Relaxed structures: CrAuF6

In CrAuF6, one Cr atom in 4 was replaced by Mn, Ni or Cd. All runs used one cell of 32 atoms, in which the atoms and the lattice relaxed.

CrAuF6 (R-3), spin-polarized, relaxed in r2SCAN:
{"group": "R-3", "cell": {"a": 4.983, "c": 13.961}, "sites": [["Au", "3b", 0, 0, 0.5], ["Cr", "3a", 0, 0, 0], ["F", "18f", 0.008, 0.6975, 0.9226]]}

CrAuF6 (R-3), spin-polarized, relaxed in r2SCAN+rVV10:
{"group": "R-3", "cell": {"a": 4.918, "c": 13.909}, "sites": [["Au", "3b", 0, 0, 0.5], ["Cr", "3a", 0, 0, 0], ["F", "18f", 0.0155, 0.6504, 0.589]]}

CrAuF6 (R-3), spin-polarized, relaxed in HISS:
{"group": "R-3", "cell": {"a": 5.109, "c": 13.831}, "sites": [["Au", "3b", 0, 0, 0.5], ["Cr", "3a", 0, 0, 0], ["F", "18f", 0.0192, 0.3743, 0.7461]]}

Mn substituting for Cr in CrAuF6 (R-3), 1 in 4, spin-polarized, relaxed in r2SCAN:
{"group": "R-3", "cell": {"a": 10.004, "c": 14.0}, "sites": [["Au", "3b", 0, 0, 0.5], ["Au", "9d", 0, 0.5, 0.5], ["Cr", "9e", 0, 0.5, 0], ["F", "18f", 0.0021, 0.3481, 0.0771], ["F", "18f", 0.0068, 0.8553, 0.0751], ["F", "18f", 0.0126, 0.8308, 0.4105], ["F", "18f", 0.0153, 0.1798, 0.2556], ["Mn", "3a", 0, 0, 0]]}

Mn substituting for Cr in CrAuF6 (R-3), 1 in 4, spin-polarized, relaxed in PBEsol:
{"group": "R-3", "cell": {"a": 10.099, "c": 14.147}, "sites": [["Au", "3b", 0, 0, 0.5], ["Au", "9d", 0, 0.5, 0.5], ["Cr", "9e", 0, 0.5, 0], ["F", "18f", 0.0062, 0.1504, 0.9253], ["F", "18f", 0.0093, 0.3567, 0.0719], ["F", "18f", 0.0168, 0.8264, 0.4083], ["F", "18f", 0.0274, 0.1829, 0.2587], ["Mn", "3a", 0, 0, 0]]}

Mn substituting for Cr in CrAuF6 (R-3), 1 in 4, spin-polarized, relaxed in r2SCAN+rVV10:
{"group": "R-3", "cell": {"a": 9.857, "c": 13.951}, "sites": [["Au", "3b", 0, 0, 0.5], ["Au", "9d", 0, 0.5, 0.5], ["Cr", "9e", 0, 0.5, 0], ["F", "18f", 0.0068, 0.3489, 0.0775], ["F", "18f", 0.0083, 0.826, 0.4107], ["F", "18f", 0.0121, 0.8561, 0.0752], ["F", "18f", 0.0155, 0.1755, 0.2556], ["Mn", "3a", 0, 0, 0]]}

Ni substituting for Cr in CrAuF6 (R-3), 1 in 4, spin-polarized, relaxed in r2SCAN:
{"group": "R-3", "cell": {"a": 10.268, "c": 13.462}, "sites": [["Au", "3a", 0, 0, 0], ["Au", "9e", 0, 0.5, 0], ["Cr", "9d", 0, 0.5, 0.5], ["F", "18f", 0.0034, 0.8345, 0.8842], ["F", "18f", 0.0119, 0.2936, 0.9128], ["F", "18f", 0.0237, 0.2035, 0.7321], ["F", "18f", 0.0246, 0.1731, 0.4208], ["Ni", "3b", 0, 0, 0.5]]}

Ni substituting for Cr in CrAuF6 (R-3), 1 in 4, spin-polarized, relaxed in PBEsol:
{"group": "R-3", "cell": {"a": 10.251, "c": 13.734}, "sites": [["Au", "3a", 0, 0, 0], ["Au", "9e", 0, 0.5, 0], ["Cr", "9d", 0, 0.5, 0.5], ["F", "18f", 0.0079, 0.8337, 0.8908], ["F", "18f", 0.0127, 0.301, 0.9081], ["F", "18f", 0.0244, 0.1668, 0.421], ["F", "18f", 0.0309, 0.2036, 0.74], ["Ni", "3b", 0, 0, 0.5]]}

Ni substituting for Cr in CrAuF6 (R-3), 1 in 4, spin-polarized, relaxed in r2SCAN+rVV10:
{"group": "R-3", "cell": {"a": 10.162, "c": 13.339}, "sites": [["Au", "3a", 0, 0, 0], ["Au", "9e", 0, 0.5, 0], ["Cr", "9d", 0, 0.5, 0.5], ["F", "18f", 0.0003, 0.8307, 0.8854], ["F", "18f", 0.0095, 0.2907, 0.9136], ["F", "18f", 0.0206, 0.1734, 0.4215], ["F", "18f", 0.0242, 0.1994, 0.7323], ["Ni", "3b", 0, 0, 0.5]]}

Cd substituting for Cr in CrAuF6 (R-3), 1 in 4, spin-polarized, relaxed in r2SCAN:
{"group": "R-3", "cell": {"a": 10.127, "c": 14.246}, "sites": [["Au", "3b", 0, 0, 0.5], ["Au", "9d", 0, 0.5, 0.5], ["Cd", "3a", 0, 0, 0], ["Cr", "9e", 0, 0.5, 0], ["F", "18f", 0.0005, 0.1679, 0.9007], ["F", "18f", 0.0111, 0.1605, 0.291], ["F", "18f", 0.0148, 0.3702, 0.3998], ["F", "18f", 0.0545, 0.8229, 0.4357]]}

Cd substituting for Cr in CrAuF6 (R-3), 1 in 4, spin-polarized, relaxed in PBEsol:
{"group": "R-3", "cell": {"a": 10.201, "c": 14.311}, "sites": [["Au", "3b", 0, 0, 0.5], ["Au", "9d", 0, 0.5, 0.5], ["Cd", "3a", 0, 0, 0], ["Cr", "9e", 0, 0.5, 0], ["F", "18f", 0.003, 0.1703, 0.904], ["F", "18f", 0.0136, 0.3128, 0.7324], ["F", "18f", 0.0163, 0.1653, 0.2871], ["F", "18f", 0.0529, 0.8261, 0.4326]]}

Cd substituting for Cr in CrAuF6 (R-3), 1 in 4, spin-polarized, relaxed in r2SCAN+rVV10:
{"group": "R-3", "cell": {"a": 9.973, "c": 14.182}, "sites": [["Au", "3b", 0, 0, 0.5], ["Au", "9d", 0, 0.5, 0.5], ["Cd", "3a", 0, 0, 0], ["Cr", "9e", 0, 0.5, 0], ["F", "18f", 0.0057, 0.8351, 0.1016], ["F", "18f", 0.0093, 0.1567, 0.2916], ["F", "18f", 0.01, 0.3675, 0.3982], ["F", "18f", 0.0534, 0.8206, 0.4371]]}
